Relaxed structures from a DFT study of the reaction Ru(Me-amd)2(CO)2* + H* → Ru(Me-amd)(CO)2* + HMe-amd* on Ru(0001) precovered with 5.0 H per nm²

They can include metastable forms and reference structures, such as a clean host or a free molecule. Learned potentials proposed many of the starting structures, and made any amorphous part.

A slab (H8Ru100), relaxed in rev-vdW-DF2 with the first 50 atoms held:
108
Lattice="13.5531 0 0 -6.7765 11.7373 0 0 0 25" pbc="T T F"
Ru 0 1.565 6
Ru 2.711 1.565 6
Ru 5.421 1.565 6
Ru 8.132 1.565 6
Ru 10.842 1.565 6
Ru -1.355 3.912 6
Ru 1.355 3.912 6
Ru 4.066 3.912 6
Ru 6.777 3.912 6
Ru 9.487 3.912 6
Ru -2.711 6.26 6
Ru 0 6.26 6
Ru 2.711 6.26 6
Ru 5.421 6.26 6
Ru 8.132 6.26 6
Ru -4.066 8.607 6
Ru -1.355 8.607 6
Ru 1.355 8.607 6
Ru 4.066 8.607 6
Ru 6.776 8.607 6
Ru -5.421 10.955 6
Ru -2.711 10.955 6
Ru 0 10.955 6
Ru 2.711 10.955 6
Ru 5.421 10.955 6
Ru 1.355 0.782 8.138
Ru 4.066 0.782 8.138
Ru 6.777 0.782 8.138
Ru 9.487 0.782 8.138
Ru 12.198 0.782 8.138
Ru 0 3.13 8.138
Ru 2.711 3.13 8.138
Ru 5.421 3.13 8.138
Ru 8.132 3.13 8.138
Ru 10.843 3.13 8.138
Ru -1.355 5.477 8.138
Ru 1.355 5.477 8.138
Ru 4.066 5.477 8.138
Ru 6.777 5.477 8.138
Ru 9.487 5.477 8.138
Ru -2.711 7.825 8.138
Ru 0 7.825 8.138
Ru 2.711 7.825 8.138
Ru 5.421 7.825 8.138
Ru 8.132 7.825 8.138
Ru -4.066 10.172 8.138
Ru -1.355 10.172 8.138
Ru 1.355 10.172 8.138
Ru 4.066 10.172 8.138
Ru 6.777 10.172 8.138
Ru 0.002 1.569 10.262
Ru 2.707 1.567 10.28
Ru 5.421 1.566 10.27
Ru 8.131 1.567 10.266
Ru 10.849 1.565 10.267
Ru -1.362 3.916 10.263
Ru 1.353 3.908 10.262
Ru 4.068 3.912 10.271
Ru 6.781 3.914 10.262
Ru 9.486 3.91 10.274
Ru -2.709 6.262 10.274
Ru 0.003 6.254 10.267
Ru 2.712 6.263 10.276
Ru 5.425 6.26 10.272
Ru 8.132 6.26 10.274
Ru -4.065 8.602 10.262
Ru -1.358 8.607 10.266
Ru 1.359 8.606 10.274
Ru 4.072 8.604 10.258
Ru 6.778 8.604 10.272
Ru -5.419 10.953 10.271
Ru -2.712 10.955 10.27
Ru 0.002 10.954 10.278
Ru 2.713 10.952 10.274
Ru 5.419 10.952 10.276
Ru -0.026 3.145 12.346
Ru 8.129 3.14 12.333
Ru 10.842 3.14 12.333
Ru -1.364 5.473 12.333
Ru 4.076 5.485 12.337
Ru 6.776 5.478 12.333
Ru 9.491 5.475 12.332
Ru -2.721 7.823 12.334
Ru 5.43 7.819 12.332
Ru 8.131 7.825 12.333
Ru 6.775 10.159 12.337
Ru 1.321 0.76 12.376
Ru 4.084 0.772 12.4
Ru 6.795 0.809 12.374
Ru 9.492 0.799 12.37
Ru 12.212 0.777 12.351
Ru 2.712 3.171 12.376
Ru 5.44 3.156 12.352
Ru 1.367 5.468 12.351
Ru -0.012 7.812 12.37
Ru 2.742 7.829 12.354
Ru -4.079 10.143 12.352
Ru -1.369 10.143 12.374
Ru 4.078 10.143 12.354
Ru 1.38 10.158 12.377
H 5.412 0.005 13.427
H 8.158 0.044 13.432
H 10.866 0.016 13.417
H 1.312 2.372 13.407
H 4.078 2.379 13.415
H 1.354 7.014 13.417
H -0.025 9.346 13.432
H -4.088 11.711 13.415
